Relaxed surfaces of SrNiO3 (R-3m)

Miller indices refer to the conventional cell with roughly a = 5.4 Å, c = 20.8 Å. A slab's termination, or an adsorbate's site, needn't be the most stable one. Unless it was free, the lattice is the bulk crystal's, which may come from another functional.

A (11-26) slab (15 Ni, 45 O and 15 Sr atoms), relaxed in r2SCAN+U with the first 27 atoms held:
75
Lattice="9.2851 0 0 -3.1367 8.8054 0 0 0 25.8243" pbc="T T F"
O 7.592 3.531 11.11
O 6.024 7.934 11.11
O 0.966 3.802 11.43
Sr -0.608 8.052 11.386
Ni 6.295 2.242 11.527
O 4.933 1.006 11.754
O 3.222 5.357 11.947
O 7.592 1.051 12.171
Ni 1.381 5.453 12.171
Sr 6.024 5.453 12.171
O -0.459 5.549 12.396
O 0.966 1.096 12.589
Ni 5.752 8.664 12.816
O 1.796 7.104 12.912
Sr 3.37 2.854 12.957
O 6.024 2.973 13.233
O 4.455 7.375 13.233
Sr -0.608 3.091 13.509
O -2.171 7.646 13.554
Ni 3.158 6.086 13.65
O 1.796 4.85 13.877
O 3.222 0.396 14.071
Ni 1.381 0.492 14.295
Sr 6.024 0.492 14.295
O 4.455 4.895 14.295
O 8.826 0.588 14.519
O 7.115 4.94 14.712
O 6.137 6.276 7.69
O 1.009 0.949 7.908
O 2.642 6.01 7.879
Ni 4.328 6.407 7.963
Sr 0.287 6.499 8.174
O 3.992 2.261 8.372
O -1.746 8.468 8.408
Ni 2.782 0.866 8.533
O 4.768 8.034 8.653
Sr 6.532 3.951 8.834
O -0.104 4.076 8.966
Ni 6.175 7.1 9.338
O 1.008 8.703 9.294
Sr 2.669 4.143 9.553
O 4.85 5.758 9.659
O 6.369 1.542 9.82
O -1.566 6.128 9.907
Ni 4.501 1.585 10.024
Sr -0.101 1.649 10.177
O 2.626 1.639 10.35
O 1.012 6.055 10.468
Ni -0.387 4.814 10.634
O 4.915 3.248 10.78
Sr 3.331 7.865 10.803
Sr -0.152 6.615 14.744
Ni 5.751 3.699 14.945
O 1.767 2.14 15.023
O 4.421 2.436 15.213
O 3.018 6.839 15.457
Sr 5.592 6.928 15.642
O 7.081 2.646 15.71
Ni 3.178 1.165 15.831
O -1.336 8.702 16
Sr 2.821 4.242 16.15
O 0.13 4.165 16.166
Ni 7.539 4.324 16.441
O 4.641 0.196 16.528
O 5.671 4.438 16.654
Ni 1.862 7.291 16.766
Sr 0.298 1.698 17.107
O -1.295 5.997 17.057
O 4.641 8.708 17.168
O 2.914 2.083 17.421
Sr 5.517 2.122 17.696
Ni 0.083 5.001 17.799
O 1.631 5.842 17.755
O -1.23 3.761 18.128
O 7.555 0.703 18.251

A (10-11) slab (9 Ni, 27 O and 9 Sr atoms), relaxed in r2SCAN+U with the first 15 atoms held:
45
Lattice="5.3967 0 0 -2.6984 7.0575 0 0 0 28.0344" pbc="T T F"
Sr 2.698 2.459 12.258
O 0 2.561 12.381
O -1.226 5.059 12.541
O 1.226 5.059 12.541
Ni 0 6.383 12.968
O 1.349 0.516 13.497
O 4.048 0.516 13.497
Ni 0 4.045 13.497
Ni 0 1.707 14.026
O 1.226 3.03 14.452
O 4.17 3.03 14.452
O 0 5.528 14.613
Sr 2.698 5.63 14.735
O 0 1.032 15.776
Sr 2.698 1.032 15.776
Sr 0 1.747 7.903
O 2.698 1.668 7.86
O -1.475 4.109 8.129
O 1.475 4.109 8.129
Ni 2.698 5.416 8.571
O -1.448 6.744 8.774
O 1.448 6.744 8.774
Ni 2.698 3.077 9.011
Ni 2.698 0.696 9.425
O 1.468 2.019 9.954
O 3.929 2.019 9.954
Sr 0 4.646 10.173
O 2.698 4.614 10.167
Sr 0 0.089 11.229
O 0 6.959 11.156
Sr 0 3.636 16.749
O 2.698 3.798 16.99
O -1.467 6.172 17.197
O 1.467 6.172 17.197
Ni 0 0.451 17.567
O 1.338 1.723 17.901
O 4.059 1.723 17.901
Ni 2.698 5.172 18.181
Ni 2.698 2.79 18.652
O -1.454 4.127 19.093
O 1.454 4.127 19.093
Sr 0 6.7 19.192
O 2.698 6.773 19.275
Sr 0 2.286 20.013
O 2.698 1.882 20.251

A (20-25) slab (18 Ni, 54 O and 18 Sr atoms), relaxed in r2SCAN+U with the first 39 atoms held:
90
Lattice="5.3967 0 0 -2.6984 15.8177 0 0 0 27.6031" pbc="T T F"
O 2.698 8.427 11.583
Sr 0 8.56 11.67
O 1.226 0.623 11.768
O 4.17 0.623 11.768
Ni 0 2.013 11.795
O 1.349 3.306 11.958
O 4.048 3.306 11.958
O 0 11.215 11.958
Sr 2.698 11.215 11.958
Ni 2.698 4.598 12.122
O 1.472 5.988 12.149
O 3.925 5.988 12.149
Sr 0 13.869 12.246
O 2.698 14.002 12.334
Ni 2.698 15.744 12.975
O 0 1.669 13.616
Sr 2.698 1.802 13.704
O -1.226 9.683 13.802
O 1.226 9.683 13.802
Ni 0 11.073 13.829
Sr 0 4.457 13.992
O 2.698 4.457 13.992
O -1.349 12.365 13.992
O 1.349 12.365 13.992
Ni 2.698 13.658 14.156
O -1.472 15.048 14.183
O 1.472 15.048 14.183
Sr 2.698 7.111 14.28
O 0 7.244 14.368
Ni 0 8.986 15.009
O 0 10.729 15.65
Sr 2.698 10.862 15.738
O 1.472 2.925 15.835
O 3.925 2.925 15.835
Ni 2.698 4.315 15.862
O 1.349 5.607 16.026
O 4.048 5.607 16.026
Sr 0 13.516 16.026
O 2.698 13.516 16.026
O -1.155 14.178 7.719
O 3.747 1.202 7.756
O -0.417 4.01 7.8
O 0.916 3.599 7.907
O 2.742 9.107 7.876
Ni -0.146 15.709 7.893
Ni -0.117 2.127 8.138
Sr 0.017 8.772 8.169
O 0.028 11.613 8.192
Sr 2.79 11.518 8.281
O 1.098 0.848 8.504
Ni 0.056 13.406 8.813
O 0.293 15.06 9.507
O 1.477 7.388 9.7
O 3.967 7.413 9.728
Ni 2.717 8.781 9.688
O -0.286 2.441 9.939
Sr 2.791 14.995 9.89
Sr 2.617 2.242 9.979
O 1.277 9.975 9.972
O -1.387 10.122 10.004
Ni 0.042 11.344 10.042
O 1.336 12.683 10.013
O -1.182 12.758 10.109
Sr -0.004 4.948 10.192
O 2.701 4.916 10.309
Ni 2.705 6.695 10.914
Ni 0.005 6.894 16.212
O -1.234 8.307 16.226
O 1.232 8.305 16.233
Sr -0.039 0.269 16.432
O 2.667 0.448 16.354
Ni 2.678 2.221 17.051
Sr -0.026 3.797 17.729
O 2.683 3.962 17.686
Sr 2.756 6.892 17.88
O 1.391 11.833 17.933
O -1.352 11.854 17.944
Sr -0.011 9.645 18.009
Ni 2.685 13.273 17.983
Ni 2.641 0.101 18.116
O 0.103 6.991 18.135
O 1.184 14.515 18.058
O 1.427 1.515 18.178
O 3.883 1.455 18.201
O -1.376 14.632 18.273
O 2.746 9.381 18.68
O -0.51 5.966 18.898
Ni 2.71 11.096 19.091
Sr -0.012 13.128 19.593
O 2.671 12.8 19.783

A (01-18) slab (15 Ni, 45 O and 15 Sr atoms), relaxed in r2SCAN+U with the first 25 atoms held:
75
Lattice="5.3967 0 0 0 14.2377 0 0 0 26.6978" pbc="T T F"
Sr 2.698 13.922 11.481
O 0 13.833 11.613
O 1.472 4.228 11.798
O 3.925 4.228 11.798
O 1.349 8.101 12.219
O 4.048 8.101 12.219
O 1.226 11.974 12.64
O 4.17 11.974 12.64
O 2.698 2.369 12.825
Sr 0 2.28 12.957
Ni 2.698 4.187 13.188
Sr 0 6.055 13.349
O 2.698 6.055 13.349
Ni 0 13.174 13.349
Ni 2.698 7.924 13.51
Sr 0 9.831 13.741
O 2.698 9.742 13.873
O 1.226 0.137 14.058
O 4.17 0.137 14.058
O 1.349 4.01 14.479
O 4.048 4.01 14.479
O 1.472 7.883 14.9
O 3.925 7.883 14.9
O 0 12.515 15.085
Sr 2.698 12.426 15.217
O 0.817 5.716 7.809
O 4.786 5.742 7.753
O 4.439 2.056 7.985
O 2.823 10.743 8.347
O 2.769 0.047 8.64
Sr 0.099 10.333 8.556
Ni 0.065 7.08 8.766
Ni 2.878 12.408 8.806
Ni 3.02 1.85 8.992
Sr 0.185 0.21 9.051
O 2.829 3.696 9.367
Sr 0.036 3.871 9.384
O 1.264 8.287 9.534
O 4.223 8.26 9.481
O 4.471 12.337 9.608
O 1.508 12.245 9.997
O 1.518 1.838 10.284
O 3.981 1.806 10.507
O 0.03 6.378 10.537
Sr 2.726 6.382 10.728
Ni 0.019 8.234 10.893
O 5.34 10.137 10.997
Ni 2.705 3.027 11.079
Sr 2.714 10.041 11.062
Ni 0.05 12.013 11.22
Ni 0.05 0.098 15.478
Sr 2.714 2.07 15.636
Ni 2.705 9.084 15.619
O 5.34 1.974 15.7
Ni 0.019 3.877 15.805
Sr 2.726 5.729 15.969
O 0.03 5.733 16.161
O 3.981 10.305 16.19
O 1.518 10.272 16.414
O 1.508 14.104 16.701
O 4.471 14.012 17.09
O 1.264 3.824 17.164
O 4.223 3.851 17.216
Sr 0.036 8.24 17.313
O 2.829 8.415 17.33
Sr 0.185 11.901 17.647
Ni 3.02 10.26 17.706
Ni 0.065 5.031 17.931
Ni 2.878 13.94 17.892
Sr 0.099 1.778 18.142
O 2.769 12.063 18.057
O 2.823 1.368 18.351
O 4.439 10.055 18.713
O 0.817 6.394 18.889
O 4.786 6.369 18.945

A (01-15) slab (12 Ni, 36 O and 12 Sr atoms), relaxed in r2SCAN+U with the first 23 atoms held:
60
Lattice="5.3967 0 0 2.6984 10.3951 0 0 0 28.2102" pbc="T T F"
Sr 2.698 0.269 11.904
O 5.397 0.21 12.052
Ni 2.698 8.752 12.093
O 2.698 6.893 12.342
Sr 5.397 6.893 12.342
O 2.698 3.18 12.632
Ni 2.698 5.034 12.591
Sr 5.397 3.122 12.781
O 3.925 9.014 13.459
O 6.869 9.014 13.459
O 1.349 5.142 13.89
O 4.048 5.142 13.89
Ni 2.698 10.339 13.89
O 1.226 1.27 14.321
O 4.17 1.27 14.321
Sr 2.698 7.161 14.999
O 5.397 7.103 15.147
Ni 5.397 5.25 15.188
Sr 2.698 3.391 15.437
O 5.397 3.391 15.437
Ni 5.397 1.532 15.686
O 2.698 10.073 15.727
Sr 5.397 10.015 15.875
O 0.92 1.872 7.998
O 2.571 3.775 8.949
Ni 2.38 1.849 8.984
O 5.366 10.387 9.019
Sr 5.364 3.928 9.143
O 5.345 6.79 9.334
Sr 5.252 0.219 9.464
Ni 5.287 8.564 9.513
Sr 2.612 6.571 9.838
O 3.875 2.125 10.253
O 1.4 2.145 10.498
O 3.761 8.673 10.5
Ni 2.679 3.446 10.781
O 6.644 8.662 10.814
O 1.44 4.776 11.225
O 3.923 4.769 11.173
O 4.149 5.489 16.537
O 6.616 5.508 16.589
O 3.997 1.765 16.944
O 1.302 1.705 17.018
Ni 5.377 6.839 16.992
O 4.1 8.139 17.261
O 6.569 8.158 17.494
Sr 5.357 3.658 18.081
Ni 2.665 1.704 18.314
O 2.651 3.684 18.396
O 5.52 10.271 18.448
Sr 5.347 0.117 18.675
Ni 5.073 8.482 18.717
O 5.236 6.632 18.829
Sr 2.633 6.487 18.891
O 1.435 1.997 19.64
O 3.897 2.035 19.64
O 3.676 8.587 19.759
Ni 2.647 3.27 20.14
O 1.903 4.82 20.774
O 3.327 4.83 20.798

A (10-11) slab (18 Ni, 54 O and 18 Sr atoms), relaxed in r2SCAN+U with the first 34 atoms held:
90
Lattice="5.3967 0 0 0 14.115 0 0 0 29.0752" pbc="T T F"
O 0 1.032 12.258
Sr 2.698 1.032 12.258
Sr 0 8.089 12.258
O 2.698 8.089 12.258
Sr 0 3.491 13.299
Sr 2.698 10.548 13.299
O 2.698 3.593 13.421
O 0 10.65 13.421
O 1.472 6.091 13.582
O 3.925 6.091 13.582
O 1.226 13.149 13.582
O 4.17 13.149 13.582
Ni 0 0.357 14.008
Ni 2.698 7.414 14.008
O 1.349 1.548 14.538
O 4.048 1.548 14.538
Ni 2.698 5.076 14.538
O 1.349 8.605 14.538
O 4.048 8.605 14.538
Ni 0 12.134 14.538
Ni 2.698 2.738 15.067
Ni 0 9.796 15.067
O 1.472 4.061 15.493
O 3.925 4.061 15.493
O 1.226 11.119 15.493
O 4.17 11.119 15.493
O 2.698 6.56 15.654
O 0 13.617 15.654
Sr 0 6.662 15.776
Sr 2.698 13.719 15.776
Sr 0 2.063 16.817
O 2.698 2.063 16.817
O 0 9.121 16.817
Sr 2.698 9.121 16.817
O 2.698 0.27 7.791
Sr 0 13.969 8.025
O 0 2.499 8.842
O 2.698 9.612 8.812
Sr 2.698 2.522 8.888
Sr 0 9.672 8.91
O 1.45 12.14 8.981
O 3.947 12.14 8.981
O 1.221 5.063 9.096
O 4.176 5.063 9.096
Ni 2.698 13.48 9.399
Ni 0 6.346 9.58
O 1.245 7.669 9.895
O 4.152 7.669 9.895
Ni 2.698 11.112 9.914
Ni 0 4.005 9.959
O 1.331 0.441 10.105
O 4.065 0.441 10.105
Ni 2.698 8.732 10.435
Ni 0 1.686 10.514
O 1.24 3 10.933
O 4.156 3 10.933
O 1.48 10.083 10.885
O 3.916 10.083 10.885
O 0 5.486 11.141
O 2.698 12.521 11.09
Sr 2.698 5.638 11.17
Sr 0 12.631 11.297
Sr 0 11.636 17.778
Sr 2.698 4.515 17.905
O 0 4.667 17.934
O 2.698 11.747 17.985
O 1.24 7.153 18.143
O 4.156 7.153 18.143
O 1.48 0.069 18.191
O 3.916 0.069 18.191
Ni 2.698 1.421 18.641
Ni 0 8.466 18.561
O 1.331 9.712 18.97
O 4.065 9.712 18.97
Ni 0 6.147 19.116
O 1.245 2.484 19.18
O 4.152 2.484 19.18
Ni 2.698 13.155 19.161
Ni 0 3.806 19.495
Ni 2.698 10.788 19.676
O 1.221 5.089 19.979
O 4.176 5.089 19.979
O 1.45 12.127 20.094
O 3.947 12.127 20.094
Sr 0 0.48 20.165
Sr 2.698 7.63 20.187
O 0 7.653 20.233
O 2.698 0.541 20.263
Sr 0 10.299 21.05
O 2.698 9.883 21.284

A (10-14) slab (18 Ni, 54 O and 18 Sr atoms), relaxed in r2SCAN+U with the first 38 atoms held:
90
Lattice="5.3967 0 0 0 18.5703 0 0 0 25.7943" pbc="T T F"
Ni 0 2.865 11.041
Ni 0 12.151 11.041
O 1.349 1.568 11.165
O 4.048 1.568 11.165
O 1.349 10.853 11.165
O 4.048 10.853 11.165
Ni 2.698 0.271 11.288
Ni 2.698 9.556 11.288
O 1.472 8.194 11.566
O 3.925 8.194 11.566
O 1.472 17.479 11.566
O 3.925 17.479 11.566
Sr 0 5.79 12.597
Sr 0 15.075 12.597
O 2.698 5.939 12.653
O 2.698 15.224 12.653
O 0 3.137 12.897
Sr 2.698 3.137 12.897
Ni 2.698 7.779 12.897
O 0 12.422 12.897
Sr 2.698 12.422 12.897
Ni 2.698 17.064 12.897
O 2.698 0.335 13.141
O 2.698 9.62 13.141
Sr 0 0.484 13.198
Sr 0 9.769 13.198
O 1.472 7.364 14.228
O 3.925 7.364 14.228
O 1.472 16.649 14.228
O 3.925 16.649 14.228
Ni 2.698 6.002 14.506
Ni 2.698 15.287 14.506
O 1.349 4.705 14.63
O 4.048 4.705 14.63
O 1.349 13.99 14.63
O 4.048 13.99 14.63
Ni 0 3.408 14.753
Ni 0 12.693 14.753
O 0.714 17.282 7.356
O 4.682 17.282 7.356
Ni 0 6.102 7.675
Ni 0 15.648 7.793
O 1.374 5.016 8.1
O 4.023 5.016 8.1
O 1.252 14.345 8.143
O 4.145 14.345 8.143
Sr 2.698 2.685 9.224
O 0 2.781 9.181
O 0 12.056 9.179
Sr 2.698 12.072 9.224
O 0 6.66 9.339
Ni 0 4.609 9.36
O 2.698 9.288 9.435
Ni 0 13.908 9.406
O 2.698 0.013 9.469
O 0 15.807 9.624
Sr 0 18.483 9.582
Sr 0 9.266 9.714
Sr 2.698 15.881 9.789
Sr 2.698 6.448 9.899
O 1.235 4.257 10.739
O 4.162 4.257 10.739
O 1.236 13.506 10.768
O 4.161 13.506 10.768
O 1.236 2.052 15.027
O 4.161 2.052 15.027
O 1.235 11.301 15.055
O 4.162 11.301 15.055
Sr 2.698 9.111 15.895
Sr 2.698 18.248 16.005
Sr 0 6.292 16.08
Sr 0 15.645 16.213
O 0 18.322 16.17
O 2.698 15.546 16.326
Ni 0 1.65 16.388
O 2.698 6.27 16.359
Ni 0 10.949 16.434
O 0 8.898 16.455
O 0 3.502 16.615
Sr 2.698 3.487 16.57
O 0 12.778 16.613
Sr 2.698 12.873 16.571
O 1.252 1.214 17.652
O 4.145 1.214 17.652
O 1.374 10.543 17.694
O 4.023 10.543 17.694
Ni 0 18.481 18.001
Ni 0 9.457 18.12
O 0.714 16.847 18.438
O 4.682 16.847 18.438

A (10-14) slab (9 Ni, 27 O and 9 Sr atoms), relaxed in r2SCAN+U with the first 19 atoms held:
45
Lattice="5.3967 0 0 0 9.2851 0 0 0 25.6708" pbc="T T F"
Ni 0 5.877 10.918
O 1.349 4.58 11.041
O 4.048 4.58 11.041
Ni 2.698 3.283 11.165
O 1.472 1.921 11.443
O 3.925 1.921 11.443
Sr 0 8.802 12.473
O 2.698 8.951 12.53
Ni 2.698 1.506 12.774
O 0 6.148 12.774
Sr 2.698 6.148 12.774
O 2.698 3.346 13.018
Sr 0 3.495 13.074
O 1.472 1.091 14.104
O 3.925 1.091 14.104
Ni 2.698 9.014 14.382
O 1.349 7.717 14.506
O 4.048 7.717 14.506
Ni 0 6.42 14.63
Ni 0 9.105 7.551
O 1.378 8.011 7.971
O 4.019 8.011 7.971
O 0 5.774 9.047
Sr 2.698 5.744 9.112
O 0 0.363 9.222
Ni 0 7.61 9.227
O 2.698 3.018 9.302
Sr 0 2.96 9.613
Sr 2.698 0.173 9.797
O 1.235 7.262 10.613
O 4.162 7.262 10.613
O 1.236 5.056 14.901
O 4.161 5.056 14.901
Sr 2.698 2.68 15.907
Sr 0 0.046 16.111
O 0 2.739 16.063
O 2.698 9.272 16.197
Ni 0 4.654 16.259
Sr 2.698 6.551 16.449
O 0 6.494 16.482
O 1.249 4.205 17.524
O 4.148 4.205 17.524
Ni 0 2.91 17.872
O 0.714 1.278 18.316
O 4.683 1.278 18.316

A (01-18) slab (15 Ni, 45 O and 15 Sr atoms), relaxed in r2SCAN+U with the first 29 atoms held:
75
Lattice="5.3967 0 0 0 14.2377 0 0 0 26.2768" pbc="T T F"
Ni 2.698 3.028 11.089
O 0 10.147 11.089
Sr 2.698 10.147 11.089
Ni 0 12.015 11.25
Sr 2.698 13.922 11.481
O 0 13.833 11.613
O 1.472 4.228 11.798
O 3.925 4.228 11.798
O 1.349 8.101 12.219
O 4.048 8.101 12.219
O 1.226 11.974 12.64
O 4.17 11.974 12.64
O 2.698 2.369 12.825
Sr 0 2.28 12.957
Ni 2.698 4.187 13.188
Sr 0 6.055 13.349
O 2.698 6.055 13.349
Ni 0 13.174 13.349
Ni 2.698 7.924 13.51
Sr 0 9.831 13.741
O 2.698 9.742 13.873
O 1.226 0.137 14.058
O 4.17 0.137 14.058
O 1.349 4.01 14.479
O 4.048 4.01 14.479
O 1.472 7.883 14.9
O 3.925 7.883 14.9
O 0 12.515 15.085
Sr 2.698 12.426 15.217
O 0.711 5.807 7.736
O 4.685 5.807 7.736
O 1.298 2.084 7.892
O 4.098 2.084 7.892
O 2.698 10.728 8.425
Sr 0 10.374 8.581
O 2.698 14.226 8.625
Ni 0 7.12 8.768
Ni 2.698 1.907 8.898
Ni 2.698 12.42 8.877
Sr 0 0.29 8.961
Sr 0 3.778 9.179
O 2.698 3.73 9.405
O 1.216 8.308 9.517
O 4.181 8.308 9.517
O 1.183 12.307 9.804
O 4.213 12.307 9.804
O 1.462 1.816 10.452
O 3.934 1.816 10.452
O 0 6.407 10.492
Sr 2.698 6.354 10.715
Ni 0 8.253 10.899
Ni 0 0.093 15.472
Sr 2.698 2.039 15.617
Ni 2.698 9.099 15.631
O 0 1.958 15.713
Ni 0 3.87 15.799
Sr 2.698 5.665 15.952
O 0 5.72 16.105
O 1.393 10.271 16.336
O 4.004 10.271 16.336
O 1.27 13.96 16.854
O 4.127 13.96 16.854
Sr 0 8.082 17.02
O 1.216 3.825 17.195
O 4.18 3.825 17.195
O 2.698 8.448 17.373
Sr 0 11.955 17.504
Ni 2.698 10.258 17.739
Ni 0 5.025 17.931
Ni 2.698 13.886 18.006
Sr 0 1.741 18.106
O 2.698 11.983 18.259
O 2.698 1.328 18.381
O 0.717 6.444 18.836
O 4.679 6.444 18.836

A (01-12) slab (9 Ni, 27 O and 9 Sr atoms), relaxed in r2SCAN+U with the first 17 atoms held:
45
Lattice="5.3967 0 0 0 7.5558 0 0 0 28.1734" pbc="T T F"
O 1.349 6.592 11.958
O 4.048 6.592 11.958
Sr 2.698 1.333 12.142
O 0 1.341 12.301
Ni 0 7.222 13.098
O 1.226 3.236 13.937
O 4.17 3.236 13.937
Ni 0 1.851 14.087
O 0 5.628 14.087
Sr 2.698 5.628 14.087
O 1.226 0.465 14.237
O 4.17 0.465 14.237
Ni 0 4.034 15.075
O 0 2.361 15.872
Sr 2.698 2.368 16.031
O 1.349 4.665 16.216
O 4.048 4.665 16.216
O 4.475 1.101 8.009
O 2.862 3.182 8.044
Sr 0.052 3.379 8.211
Ni 3.034 1.569 8.918
O 1.472 5.142 9.635
O 3.987 5.162 9.691
O 2.613 0.029 9.818
Ni 2.721 3.786 9.806
O 1.529 2.363 9.917
Sr 0.054 7.395 9.879
O 4 2.481 10.107
Ni 2.727 5.979 10.762
O 2.682 4.303 11.593
Sr 0.021 4.288 11.818
Sr 0.021 6.969 16.355
O 2.682 6.954 16.581
Ni 2.727 5.278 17.411
O 4 1.22 18.067
O 1.529 1.338 18.256
Sr 0.054 3.862 18.294
O 2.613 3.672 18.355
Ni 2.721 7.47 18.367
O 1.472 6.115 18.538
O 3.987 6.095 18.482
Ni 3.034 2.132 19.255
Sr 0.052 0.323 19.962
O 2.862 0.519 20.129
O 4.475 2.6 20.164

A (20-25) slab (18 Ni, 54 O and 18 Sr atoms), relaxed in r2SCAN+U with the first 40 atoms held:
90
Lattice="5.3967 0 0 -2.6984 15.8177 0 0 0 27.9843" pbc="T T F"
O 1.226 0.623 11.768
O 4.17 0.623 11.768
Ni 0 2.013 11.795
O 1.349 3.306 11.958
O 4.048 3.306 11.958
O 0 11.215 11.958
Sr 2.698 11.215 11.958
Ni 2.698 4.598 12.122
O 1.472 5.988 12.149
O 3.925 5.988 12.149
Sr 0 13.869 12.246
O 2.698 14.002 12.334
Ni 2.698 15.744 12.975
O 0 1.669 13.616
Sr 2.698 1.802 13.704
O -1.226 9.683 13.802
O 1.226 9.683 13.802
Ni 0 11.073 13.829
Sr 0 4.457 13.992
O 2.698 4.457 13.992
O -1.349 12.365 13.992
O 1.349 12.365 13.992
Ni 2.698 13.658 14.156
O -1.472 15.048 14.183
O 1.472 15.048 14.183
Sr 2.698 7.111 14.28
O 0 7.244 14.368
Ni 0 8.986 15.009
O 0 10.729 15.65
Sr 2.698 10.862 15.738
O 1.472 2.925 15.835
O 3.925 2.925 15.835
Ni 2.698 4.315 15.862
O 1.349 5.607 16.026
O 4.048 5.607 16.026
Sr 0 13.516 16.026
O 2.698 13.516 16.026
Ni 0 6.9 16.19
O -1.226 8.29 16.217
O 1.226 8.29 16.217
Ni 0 15.259 7.488
O -1.381 14.105 7.677
O 1.381 14.105 7.677
O 2.698 9.207 7.905
Sr 0 8.887 8.27
O 0 11.689 8.269
Sr 2.698 11.707 8.297
Ni 0 13.453 8.824
O 0 15.446 9.234
O 1.459 7.411 9.7
O 3.938 7.411 9.7
Ni 2.698 8.819 9.704
Sr 2.698 15.158 9.744
O 0 2.161 9.914
O -1.331 10.081 10.056
O 1.331 10.081 10.056
Ni 0 11.404 10.11
O -1.234 12.823 10.109
O 1.234 12.823 10.109
Sr 2.698 2.076 10.201
O 2.698 4.875 10.274
Sr 0 4.831 10.373
Ni 2.698 6.683 10.885
O 2.698 8.364 11.593
Sr 0 8.514 11.786
Sr 0 0.348 16.378
O 2.698 0.454 16.353
Ni 2.698 2.221 17.061
Sr 0 4.076 17.646
O 2.698 3.976 17.694
O -1.472 11.919 17.837
O 1.472 11.919 17.837
Sr 2.698 6.791 17.94
Ni 2.698 13.359 17.927
O 0 6.732 18.024
Ni 2.698 0.074 18.1
O 1.483 1.443 18.187
O 3.914 1.443 18.187
O -1.242 14.517 18.191
O 1.242 14.517 18.191
Sr 0 9.322 18.332
O 2.698 9.349 18.482
Ni 2.698 11.206 19.053
Sr 0 12.8 19.695
O 2.698 12.902 19.706
O -1.444 10.504 20.207
O 1.444 10.504 20.207
Ni 2.698 9.169 20.282
O 1.985 7.483 20.39
O 3.412 7.483 20.39

A (11-29) slab (18 Ni, 54 O and 18 Sr atoms), relaxed in r2SCAN+U with the first 45 atoms held:
90
Lattice="9.3474 0 0 -1.5579 10.626 0 0 0 26.8808" pbc="T T F"
Ni 0 1.024 11.196
O 3.966 2.921 11.154
O 0.708 6.532 11.235
O 8.639 2.734 11.313
Ni 4.674 4.633 11.274
O -0.779 9.946 11.274
O 3.895 9.946 11.274
O 5.382 6.345 11.395
Ni 0 8.241 11.352
O 1.416 1.799 12.107
Sr 6.232 1.752 12.052
O 1.558 8.918 12.148
Sr 6.232 8.918 12.148
O 3.258 5.411 12.189
Sr 7.789 5.458 12.244
O 8.639 0.865 12.902
Ni 3.116 9.595 12.944
Ni 0 2.577 13.022
O 5.382 4.476 12.983
O -0.779 7.89 13.022
O 3.895 7.89 13.022
O 3.966 0.678 13.061
O 0.708 4.289 13.142
Ni 4.674 6.186 13.1
Sr 0 10.323 13.8
O 7.931 3.355 13.937
Sr 1.558 6.862 13.896
O 6.232 6.862 13.896
O 4.532 10.37 13.855
Sr 3.116 3.402 13.992
O 2.408 9.435 14.65
O 0.708 2.421 14.731
Ni 7.789 7.539 14.692
Ni 4.674 0.522 14.77
Ni 0 4.13 14.848
O -0.779 5.835 14.77
O 3.895 5.835 14.77
O 7.081 9.248 14.809
O 5.382 2.234 14.89
Sr 4.674 8.267 15.548
O 1.558 4.807 15.644
Sr 6.232 4.807 15.644
O -0.142 8.314 15.603
O 3.258 1.299 15.685
Sr 7.789 1.346 15.74
Ni 0.012 5.587 7.574
O -1.036 7.126 7.787
O 1.455 5.89 8.594
Sr 7.817 9.527 8.956
Sr 7.896 2.56 9.082
O 8.603 4.969 9.056
Sr 6.199 6.303 9.076
O 5.433 1.376 9.19
O 5.289 8.663 9.275
Ni 4.759 3.049 9.439
Ni -0.015 6.767 9.449
O 0.793 1.387 9.506
O 4.023 4.751 9.505
O 0.715 8.448 9.644
Ni 4.646 10.316 9.564
O 7.802 0.41 10.273
O 6.228 3.977 10.355
O 7.889 7.491 10.465
Sr 1.605 4.057 10.595
Sr 3.078 7.541 10.579
Sr 3.047 0.5 10.704
O 3.841 3.75 16.339
O 5.381 0.335 16.449
O 7.106 7.373 16.383
O 8.64 3.834 16.499
Ni 3.143 5.411 16.48
Ni 7.798 9.075 16.548
Ni 4.713 2.069 16.726
O 2.421 7.292 16.728
O 0.73 0.228 16.775
O 6.231 2.738 17.194
Sr 0.033 6.239 17.185
Sr 1.643 2.784 17.345
O 4.516 6.225 17.356
O 6.425 9.892 17.439
Sr 1.659 9.914 17.467
O 3.744 1.633 18.111
O 2.349 5.29 18.129
O -0.748 8.909 18.199
Ni 3.149 6.931 18.327
Ni -1.53 10.557 18.4
O -0.187 1.672 18.943
O 3.448 8.637 18.895
O 2.197 8.139 19.339
O 1.035 1.127 19.375
